Relaxed surfaces of LiNbO3 (R-3c)

Miller indices refer to the conventional cell with roughly a = 5.3 Å, c = 13.9 Å. A slab's termination, or an adsorbate's site, needn't be the most stable one. Unless it was free, the lattice is the bulk crystal's, which may come from another functional.

A (01-12) slab with OH added as an adsorbate (1 H, 4 Li, 4 Nb and 13 O atoms, net moment 1 μB), relaxed in HSE06+D4 with the first 12 atoms held:
22
Lattice="5.1847 0 0 0 5.4571 0 0 0 22.2886" pbc="T T F"
O 1.737 3.18 6.106
Li 5.108 3.449 6.54
O 4.179 2.052 7.425
O 3.81 4.727 7.391
Nb 2.515 3.269 7.675
Nb 5.147 0.578 8.225
O 1.611 1.596 8.473
O 0.981 4.325 8.473
Li 2.592 0.664 9.894
O 4.555 0.664 9.894
Li 0 3.392 9.894
O 3.222 3.392 9.894
O 0.964 2.432 11.283
O 1.525 5.144 11.298
Nb 2.491 3.581 11.56
Nb 0.004 0.966 12.098
O 4.236 4.566 12.123
O 3.541 1.844 12.318
O 2.333 3.774 13.616
O 0.749 0.95 13.692
Li 2.389 1.923 13.911
H 1.781 4.519 13.881

A (01-15) slab (20 Li, 20 Nb and 60 O atoms), relaxed in r2SCAN with the first 36 atoms held:
100
Lattice="9.1096 0 0 -2.9304 9.9093 0 0 0 26.4311" pbc="T T F"
O 3.695 2.762 11.164
O 2.23 7.716 11.164
Nb 5.032 4.182 11.468
Nb 3.567 9.137 11.468
O 7.835 0.648 11.772
O 6.37 5.603 11.772
O 2.93 0.223 12.05
Li 2.022 3.292 12.05
O 1.465 5.177 12.05
Li 0.557 8.247 12.05
O 6.227 2.867 12.329
O 4.762 7.821 12.329
Nb 8.122 2.402 12.633
Nb 6.657 7.356 12.633
O 0.907 1.937 12.937
O -0.558 6.892 12.937
Li 5.112 1.512 13.216
O 4.204 4.581 13.216
Li 3.647 6.466 13.216
O 2.739 9.536 13.216
O -0.701 4.156 13.494
O -2.166 9.11 13.494
Nb 2.102 0.622 13.798
Nb 0.637 5.576 13.798
O 3.439 2.042 14.102
O 1.974 6.997 14.102
O 7.644 1.617 14.381
Li 6.736 4.686 14.381
O 6.179 6.571 14.381
Li 5.271 9.641 14.381
O 1.831 4.261 14.659
O 0.366 9.215 14.659
Nb 3.726 3.796 14.963
Nb 2.261 8.751 14.963
O 5.621 3.331 15.267
O 4.156 8.286 15.267
O 5.258 4.16 7.031
O 3.819 9.229 7.057
Li 3.614 3.144 7.347
O 1.415 2.302 7.373
Li 2.117 0.561 7.82
O -0.848 3.976 7.908
O -2.191 8.976 7.893
Li 2.24 8.577 8.073
Nb 6.518 4.558 8.211
Nb 5.113 9.569 8.206
O 3.855 1.665 8.466
O 6.508 6.423 8.604
O 2.554 6.8 8.611
O 8.022 1.442 8.722
Nb 0.513 2.802 8.826
O 0.216 9.042 9.073
Li 4.509 6.744 9.194
Nb -1.177 7.805 9.275
O 1.61 4.217 9.421
O 4.504 8.626 9.704
O 5.947 3.667 9.757
O 1.54 1.352 9.884
O -0.054 6.413 9.889
Nb 3.505 1.138 10.135
Nb 2.011 6 10.13
Li 6.847 1.978 10.183
O 5.375 0.526 10.525
O 3.886 5.473 10.539
O -0.55 3.096 10.878
O -1.929 8.334 10.856
Li 0.71 0.378 11.303
Li -0.682 5.014 11.258
Li 0.334 2.972 15.126
Li -1.107 7.553 15.196
O 1.132 1.175 15.55
O -0.11 5.904 15.579
O 5.487 0.52 15.919
O 3.916 5.506 15.921
Nb 6.734 2.082 16.239
Li 1.909 5.906 16.276
Nb 5.18 6.962 16.365
O -2.339 8.471 16.493
O -0.906 3.32 16.563
O 3.245 2.846 16.704
O 1.745 7.816 16.684
O 6.583 5.715 16.987
Nb 0.789 0.304 17.126
Li 4.268 1.267 17.252
O 8.068 0.638 17.4
Nb -0.849 5.136 17.624
O 1.252 4.817 17.776
O -0.225 9.843 17.788
O 5.922 2.264 17.862
O 4.575 7.503 17.923
Nb 2.267 3.319 18.237
Nb 0.768 8.282 18.202
Li 3.76 9.1 18.398
O 1.051 1.874 18.518
Li 8.233 2.362 18.585
O -0.355 6.82 18.574
Li 5.516 3.703 19.032
O 7.698 4.169 19.02
O 2.045 8.794 19.308
O 3.551 3.607 19.423

A (01-18) slab (14 Li, 14 Nb and 42 O atoms), relaxed in r2SCAN with the first 26 atoms held:
70
Lattice="5.1667 0 0 0 12.7699 0 0 0 25.5575" pbc="T T F"
Nb 0 2.431 11.185
Li 0 5.624 11.185
O 3.201 5.624 11.185
Nb 0 8.816 11.185
Li 0 12.008 11.185
O 1.966 12.008 11.185
O 0.983 4.033 11.791
O 4.184 10.418 11.791
O 3.566 3.034 12.172
O 1.6 9.418 12.172
O 0.617 1.443 12.779
Li 2.583 1.443 12.779
Nb 2.583 4.635 12.779
Li 2.583 7.828 12.779
O 4.549 7.828 12.779
Nb 2.583 11.02 12.779
O 1.6 6.237 13.385
O 3.566 12.622 13.385
O 4.184 5.238 13.766
O 0.983 11.622 13.766
Nb 0 0.454 14.373
Li 0 3.647 14.373
O 1.966 3.647 14.373
Nb 0 6.839 14.373
Li 0 10.032 14.373
O 3.201 10.032 14.373
O 0.111 3.507 6.879
O 5.056 9.892 6.879
Li 5.131 1.623 7.347
Li 0.036 8.008 7.347
O 3.417 1.189 7.976
O 1.75 7.574 7.976
O 4.181 6.203 8.234
O 0.986 12.588 8.234
Nb 0.022 4.585 8.271
Nb 5.145 10.97 8.271
O 1.735 4.962 8.928
O 3.432 11.347 8.928
Nb 2.615 0.451 9.354
Nb 2.552 6.836 9.354
O 4.447 3.537 9.637
O 0.72 9.922 9.637
O 1.594 1.958 10.083
Li 2.58 3.734 10.131
O 3.573 8.343 10.083
Li 2.587 10.119 10.131
O 4.197 0.855 10.564
O 0.97 7.24 10.564
O 4.197 2.03 14.993
O 0.97 8.415 14.993
Li 2.587 5.536 15.427
Li 2.58 11.921 15.427
O 1.594 0.927 15.474
O 3.573 7.312 15.474
O 0.72 5.733 15.921
O 4.447 12.118 15.921
Nb 2.615 2.434 16.203
Nb 2.552 8.819 16.203
O 3.432 4.308 16.629
O 1.735 10.693 16.629
O 0.986 3.067 17.324
Nb 5.145 4.685 17.286
O 4.181 9.452 17.324
Nb 0.022 11.07 17.286
O 3.417 1.696 17.582
O 1.75 8.081 17.582
Li 5.131 1.262 18.21
Li 0.036 7.647 18.21
O 5.056 5.763 18.679
O 0.111 12.148 18.679

A (11-26) slab (12 Li, 12 Nb and 36 O atoms), relaxed in r2SCAN with the first 22 atoms held:
60
Lattice="7.5027 0 0 -3.5581 8.2113 0 0 0 25.0232" pbc="T T F"
Li -1.296 7.566 10.804
Li 2.455 7.566 10.804
O 3.809 3.276 11.212
O 4.659 0.624 11.454
O 2.455 5.71 11.454
Nb 0.58 5.128 11.658
Nb 4.331 5.128 11.658
O 0.058 1.421 11.862
O -1.296 4.545 11.862
O -2.65 6.979 12.104
Li 2.455 2.689 12.512
Li 6.207 2.689 12.512
O 0.251 6.611 12.92
O 2.455 0.834 13.161
O 1.101 3.958 13.161
Nb 0.58 0.251 13.365
Nb 4.331 0.251 13.365
O 4.002 4.755 13.569
O 2.649 7.88 13.569
O 4.853 2.103 13.811
Li -1.103 6.024 14.219
Li 2.649 6.024 14.219
O -2.714 7.141 7.065
Li 1.895 0.542 7.273
O -0.739 5.026 7.595
O 0.01 7.996 7.775
O 2.148 5.716 7.919
O 0.871 2.022 8.047
Li 1.972 3.621 8.03
Nb 0.311 6.288 8.271
O 3.686 2.948 8.435
Li 5.551 3.804 8.421
Nb 3.835 6.559 8.411
O 3.588 8.054 9.45
O 5.936 2.222 9.593
O 4.741 5.448 9.647
Nb 0.324 1.912 9.767
Nb 3.957 1.932 9.91
O 2.245 1.104 10.131
O 0.086 6.4 10.157
O 0.844 3.691 10.265
O 0.316 1.688 14.758
O -1.086 4.275 14.892
O -2.484 7.19 14.866
Nb 4.705 3.447 15.113
Nb 0.836 3.467 15.256
O 2.726 3.157 15.43
O 0.363 8.142 15.376
O 1.516 5.536 15.573
Li 3.111 1.575 16.602
O 4.976 2.431 16.588
Nb 1.269 7.031 16.612
Nb -2.71 7.302 16.752
Li 6.69 1.758 16.993
O 0.288 3.357 16.976
O 2.956 7.874 17.105
O -2.409 5.595 17.248
O 1.898 0.353 17.428
Li -0.735 4.837 17.75
O 0.315 6.449 17.958

A (02-21) slab (20 Li, 20 Nb and 60 O atoms), relaxed in r2SCAN with the first 36 atoms held:
100
Lattice="9.5751 0 0 2.788 9.9503 0 0 0 25.819" pbc="T T F"
O 0.682 0.83 11.229
O 2.076 5.805 11.229
Nb 9.575 2.683 11.254
O 8.893 4.536 11.278
Nb 10.969 7.658 11.254
O 10.287 9.511 11.278
Li 3.242 1.774 11.806
O 3.773 3.668 11.806
Li 4.636 6.75 11.806
O 5.167 8.643 11.806
O 8.03 2.095 12.333
O 9.424 7.07 12.333
Nb 6.484 0.866 12.358
O 6.333 4.612 12.382
Nb 7.878 5.841 12.358
O 7.727 9.587 12.382
O 1.015 3.04 12.909
Li 1.545 4.933 12.909
O 2.409 8.015 12.909
Li 2.939 9.908 12.909
O 5.469 2.171 13.437
O 6.863 7.146 13.437
O 2.712 0.902 13.486
Nb 4.788 4.024 13.461
O 4.106 5.877 13.486
Nb 6.182 8.999 13.461
O 7.166 0.034 14.013
Li 8.03 3.116 14.013
O 8.56 5.009 14.013
Li 9.424 8.091 14.013
O 3.242 3.436 14.541
O 4.636 8.412 14.541
O 9.727 0.978 14.59
Nb 1.697 2.207 14.565
O 11.121 5.954 14.59
Nb 3.091 7.183 14.565
O 10.362 8.157 7.094
O 8.987 3.275 7.164
Li 5.132 9.55 7.343
O 3.648 0.88 7.403
O 6.298 1.828 7.666
O 7.485 6.852 7.689
Li 0.894 2.372 8.195
Nb 7.611 3.01 8.234
Nb 8.998 7.894 8.183
Li 2.195 7.291 8.283
O 1.036 0.459 8.51
O 2.428 5.441 8.547
Nb 4.681 1.341 8.761
O 5.301 8.111 8.797
O 6.774 4.576 8.877
O 8.352 9.439 8.974
O 4.154 3.166 9.103
Nb 6.203 6.458 9.181
O 8.53 2.141 9.625
O 9.919 7.061 9.59
Li 8.476 0.235 9.801
Nb 3.064 4.531 9.947
Li 10.067 5.21 9.889
O 1.401 3.35 10.021
O 2.763 8.342 10.019
Nb 4.432 9.565 10.003
O 3.325 0.577 10.118
O 4.71 5.723 10.117
O 7.226 6.917 10.617
O 5.816 1.641 10.693
Li 7.335 9.015 10.664
Li 5.617 3.558 10.767
O 5.768 4.35 15.143
Li 6.97 5.87 15.098
Li 5.461 1.528 15.161
O 7.295 9.572 15.184
O 7.315 2.15 15.694
O 8.848 7.243 15.702
Nb 8.207 0.448 15.765
O 10.459 3.505 15.833
O 11.822 8.478 15.766
Nb 9.693 5.381 15.915
Li 2.794 4.532 16.003
Li 3.959 9.573 15.988
O 2.285 1.142 16.199
O 3.708 6.186 16.219
Nb 7.938 8.649 16.619
O 8.016 4.768 16.705
O 4.845 2.387 16.888
O 6.49 7.314 16.9
O 9.544 9.608 17.021
Nb 6.585 3.517 17.065
O 9.217 0.801 17.264
O 10.659 5.874 17.319
Li 2.256 7.36 17.517
Nb 3.483 1.371 17.631
Li 0.726 2.337 17.648
Nb 4.963 6.454 17.586
O 7.014 9.634 18.101
O 5.481 4.771 18.181
Li 7.691 0.787 18.448
O 7.247 2.566 18.4
O 3.951 7.456 18.631
O 2.431 2.248 18.741

A (01-15) slab (20 Li, 20 Nb and 60 O atoms), relaxed in r2SCAN with the first 36 atoms held:
100
Lattice="5.1667 0 0 0 17.4713 0 0 0 26.4311" pbc="T T F"
O 3.566 4.326 11.164
O 0.983 13.062 11.164
Nb 2.583 6.012 11.468
Nb 0 14.747 11.468
O 1.6 7.697 11.772
O 4.184 16.433 11.772
O 0.617 2.873 12.05
Li 2.583 2.873 12.05
Li 0 11.608 12.05
O 3.201 11.608 12.05
O 4.184 6.784 12.329
O 1.6 15.52 12.329
Nb 0 8.47 12.633
Nb 2.583 17.205 12.633
O 3.566 1.419 12.937
O 0.983 10.155 12.937
Li 0 5.331 13.216
O 1.966 5.331 13.216
Li 2.583 14.066 13.216
O 4.549 14.066 13.216
O 0.983 0.506 13.494
O 3.566 9.242 13.494
Nb 0 2.192 13.798
Nb 2.583 10.927 13.798
O 4.184 3.877 14.102
O 1.6 12.613 14.102
O 0.617 7.789 14.381
Li 2.583 7.789 14.381
Li 0 16.524 14.381
O 3.201 16.524 14.381
O 1.6 2.964 14.659
O 4.184 11.7 14.659
Nb 2.583 4.65 14.963
Nb 0 13.385 14.963
O 3.566 6.335 15.267
O 0.983 15.071 15.267
O 0.16 15.317 6.86
O 2.71 6.248 6.994
Li 1.06 13.773 7.16
O 3.256 2.06 7.417
Li 3.165 4.383 7.431
Li 5.12 2.257 7.714
O 3.858 9.058 7.898
O 0.932 0.558 8.008
Nb 2.726 7.556 8.187
Nb 0.009 16.422 8.245
O 4.702 4.126 8.451
O 1.96 12.931 8.47
O 1.005 8.112 8.694
O 3.389 16.831 8.653
Nb 2.666 1.322 8.945
Nb 5.094 9.878 9.261
O 4.192 11.471 9.358
O 1.618 2.786 9.512
O 3.381 6.722 9.731
O 0.718 15.48 9.711
O 1.582 10.548 9.894
O 4.253 1.843 9.96
Li 0.107 6.919 10.016
Nb 5.131 3.673 10.138
Nb 2.528 12.461 10.08
Li 2.588 15.868 10.171
O 3.552 14.063 10.533
O 0.997 5.345 10.572
O 4.431 9.109 10.809
O 1.995 0.339 10.88
Li 0.103 0.781 11.251
Li 2.537 9.586 11.325
Li 2.537 1.075 15.106
Li 0.103 9.88 15.18
O 4.431 1.553 15.623
O 1.995 10.322 15.551
O 0.997 5.317 15.859
O 3.552 14.07 15.899
Nb 5.131 6.989 16.293
Li 2.588 12.264 16.261
Li 0.107 3.742 16.415
Nb 2.528 15.671 16.351
O 1.582 0.113 16.537
O 4.253 8.818 16.472
O 3.381 3.94 16.7
O 0.718 12.653 16.72
O 1.618 7.875 16.919
O 4.192 16.662 17.073
Nb 5.094 0.784 17.17
Nb 2.666 9.34 17.486
O 1.005 2.549 17.737
O 3.389 11.301 17.779
O 4.702 6.535 17.981
O 1.96 15.201 17.961
Nb 2.726 3.105 18.244
Nb 0.009 11.711 18.186
O 0.932 10.103 18.423
O 3.858 1.604 18.533
Li 5.12 8.405 18.717
Li 3.165 6.278 19.001
O 3.256 8.601 19.014
Li 1.06 14.359 19.271
O 2.71 4.414 19.437
O 0.16 12.816 19.571

A (02-21) slab (20 Li, 20 Nb and 60 O atoms), relaxed in r2SCAN with the first 34 atoms held:
100
Lattice="5.1667 0 0 0 18.4401 0 0 0 25.8678" pbc="T T F"
Li 0 5.129 11.278
O 1.966 5.129 11.278
Li 2.583 14.349 11.278
O 4.549 14.349 11.278
O 4.184 0.433 11.806
Nb 0 8.496 11.83
O 1.6 9.653 11.806
Nb 2.583 17.716 11.83
O 3.566 7.34 11.854
O 0.983 16.56 11.854
O 0.617 2.643 12.382
Li 2.583 2.643 12.382
Li 0 11.863 12.382
O 3.201 11.863 12.382
Nb 2.583 6.01 12.934
O 0.983 7.167 12.909
Nb 0 15.23 12.934
O 3.566 16.387 12.909
O 4.184 4.854 12.958
O 1.6 14.074 12.958
Li 0 0.157 13.486
O 1.966 0.157 13.486
Li 2.583 9.377 13.486
O 4.549 9.377 13.486
Nb 0 3.524 14.038
O 1.6 4.681 14.013
Nb 2.583 12.744 14.038
O 4.184 13.901 14.013
O 3.566 2.368 14.062
O 0.983 11.588 14.062
Li 0 6.891 14.59
O 3.201 6.891 14.59
O 0.617 16.111 14.59
Li 2.583 16.111 14.59
O 2.9 10.153 6.559
O 0.788 7.888 7.193
Nb 2.283 8.949 7.684
Li 2.481 11.785 7.709
O 2.173 17.16 7.727
Li 4.934 2.381 7.951
O 3.334 3.305 7.958
O 0.784 12.536 8.09
O 4.228 14.757 8.22
O 1.483 5.474 8.439
O 3.554 7.761 8.364
Nb 0.107 6.706 8.65
Nb 2.804 15.865 8.751
Li 2.677 0.32 8.876
O 4.492 0.878 9.111
O 1.803 10.115 9.075
Li 0.02 10.774 9.333
Nb 2.601 4.053 9.388
Nb 5.162 13.452 9.399
O 0.952 2.997 9.482
O 4.09 5.49 9.546
O 3.621 12.191 9.518
O 1.547 14.77 9.591
O 0.788 7.587 10.105
Li 2.68 6.826 10.203
O 3.435 16.865 10.193
Li 0.052 17.488 10.43
O 1.568 0.442 10.639
Nb 5.094 1.769 10.605
O 3.543 2.944 10.728
O 4.201 9.811 10.683
O 1.008 12.127 10.691
Nb 2.573 10.993 10.778
Nb 2.594 1.028 15.09
O 1.624 9.077 15.14
O 0.965 2.21 15.184
O 3.599 11.579 15.229
O 4.159 18.333 15.177
Nb 0.073 10.251 15.262
Li 5.115 12.972 15.438
Li 2.487 5.194 15.665
O 1.732 13.596 15.675
O 4.378 4.433 15.762
O 1.077 6.53 16.322
O 3.62 15.69 16.276
O 1.546 18.269 16.35
O 4.215 9.024 16.385
Li 5.147 1.246 16.534
Nb 2.566 7.968 16.48
Nb 0.005 17.008 16.468
O 3.364 1.906 16.793
O 0.675 11.142 16.757
Li 2.49 11.701 16.992
Nb 2.363 14.595 17.117
Nb 5.06 5.314 17.218
O 3.683 6.546 17.429
O 1.612 4.259 17.504
O 0.939 15.704 17.648
O 4.382 17.925 17.778
O 1.833 8.716 17.91
Li 0.233 9.639 17.917
O 2.994 13.3 18.141
Li 2.686 0.236 18.159
Nb 2.884 3.071 18.184
O 4.379 4.132 18.674
O 2.267 1.867 19.309

A (01-15) slab (32 Li, 32 Nb and 96 O atoms), relaxed in r2SCAN with the first 56 atoms held:
160
Lattice="9.1096 0 0 -2.9304 9.9093 0 0 0 33.4218" pbc="T T F"
O -0.701 4.156 13.494
O -2.166 9.11 13.494
Nb 2.102 0.622 13.798
Nb 0.637 5.576 13.798
O 3.439 2.042 14.102
O 1.974 6.997 14.102
O 7.644 1.617 14.381
Li 6.736 4.686 14.381
O 6.179 6.571 14.381
Li 5.271 9.641 14.381
O 1.831 4.261 14.659
O 0.366 9.215 14.659
Nb 3.726 3.796 14.963
Nb 2.261 8.751 14.963
O 5.621 3.331 15.267
O 4.156 8.286 15.267
O 1.274 1.02 15.546
Li 0.716 2.906 15.546
O -0.192 5.975 15.546
Li -0.749 7.86 15.546
O 5.478 0.595 15.824
O 4.013 5.55 15.824
Nb 6.816 2.016 16.128
Nb 5.35 6.97 16.128
O -0.957 3.436 16.433
O -2.422 8.391 16.433
Li 3.806 1.125 16.711
O 3.248 3.011 16.711
Li 2.34 6.08 16.711
O 1.783 7.965 16.711
O 8.01 0.7 16.989
O 6.545 5.655 16.989
Nb 0.796 0.235 17.293
Nb -0.67 5.19 17.293
O 1.225 4.725 17.598
O -0.24 9.68 17.598
O 5.988 2.414 17.876
Li 5.43 4.3 17.876
O 4.522 7.369 17.876
Li 3.965 9.254 17.876
O 1.083 1.989 18.154
O -0.383 6.944 18.154
Nb 2.42 3.41 18.459
Nb 0.955 8.364 18.459
O 3.757 4.83 18.763
O 2.292 9.785 18.763
Li -0.59 2.519 19.041
O -1.148 4.405 19.041
Li -2.055 7.474 19.041
O -2.613 9.359 19.041
O 3.615 2.094 19.32
O 2.149 7.049 19.32
Nb 5.51 1.629 19.624
Nb 4.044 6.584 19.624
O 7.405 1.165 19.928
O 5.939 6.119 19.928
O 5.265 4.125 7.002
O 3.735 9.299 7.091
O 1.37 2.278 7.341
Li 3.701 3.06 7.337
Li 2.105 0.535 7.825
O -0.849 4.01 7.896
O -2.285 8.996 7.916
Li 2.129 8.673 8.12
Nb 6.496 4.562 8.201
Nb 5.03 9.6 8.246
O 3.786 1.59 8.472
O 6.446 6.426 8.578
O 2.489 6.849 8.602
O 7.972 1.489 8.758
Nb 0.47 2.798 8.773
O 0.136 9.011 9.038
Li 4.463 6.747 9.228
Nb -1.27 7.819 9.28
O 1.605 4.201 9.449
O 5.9 3.704 9.743
O 4.426 8.617 9.712
O 1.47 1.405 9.914
O -0.108 6.393 9.854
Nb 1.879 6.027 10.065
Nb 3.442 1.153 10.184
Li 6.689 1.967 10.19
O 5.308 0.482 10.5
O 3.8 5.521 10.603
O -0.536 3.2 10.882
O -2.023 8.31 10.853
O 3.647 2.794 11.103
O 2.205 7.685 11.239
Li -0.773 5.148 11.309
Li 0.71 0.333 11.352
Li 1.695 3.303 11.528
Nb 4.984 4.251 11.499
Nb 3.492 9.144 11.488
O 7.793 0.653 11.692
O 6.404 5.624 11.713
O 2.835 0.183 12.015
O 1.377 5.221 12.041
O 6.175 2.856 12.295
Li 0.652 8.317 12.322
O 4.733 7.821 12.351
Nb 8.135 2.446 12.548
Li 3.263 6.396 12.661
Nb 6.578 7.334 12.687
O 0.891 1.903 12.861
O -0.6 6.904 12.901
O 4.219 4.642 13.204
O 2.699 9.581 13.204
Li 5.289 1.6 13.507
O 1.592 3.863 20.234
O 0.117 8.811 20.244
O 5.822 3.431 20.507
Li 1.337 5.832 20.639
O 4.38 8.297 20.584
Li 2.811 0.87 20.683
Nb 7.22 4.793 20.745
Nb 5.654 9.812 20.832
O 0.882 1.257 21.141
Li 4.007 3.882 21.096
O -0.592 6.249 21.088
O 5.103 0.958 21.385
O 3.573 5.769 21.382
O -0.817 3.477 21.679
O -2.216 8.445 21.756
Nb 1.179 3.07 21.941
Nb -0.345 8.026 21.915
Li 2.941 9.081 21.89
Li 6.891 1.998 22.129
Li 5.415 7.147 22.068
O 3.03 2.548 22.214
O 1.599 7.505 22.259
O 6.237 5.396 22.54
O 7.817 0.233 22.554
O 1.423 4.736 22.886
O -0.067 9.756 22.875
Li 0.868 0.231 23.26
Nb 2.713 6.307 23.254
Nb 4.129 1.281 23.393
O 5.674 2.763 23.526
O 4.154 7.569 23.539
O 0.627 2.133 23.684
O -0.766 7.084 23.735
O 2.55 9.882 23.964
Nb 5.866 4.538 24.094
Li 0.213 5.487 24.223
O 4.031 4.868 24.384
Nb 4.249 9.353 24.678
O 7.782 4.167 24.776
O 6.31 9.052 24.755
O 3.462 1.829 24.922
O 1.892 6.449 24.88
Nb -0.352 2.602 25.192
Nb -1.776 7.54 25.226
Li 2.641 3.421 25.406
O 6.115 6.097 25.501
O 7.619 1.138 25.584
Li 4.19 6.541 25.62
Li 1.401 7.858 26.041
O 3.69 8.37 26.051
O 0.923 3.11 26.301
O -0.524 7.822 26.448
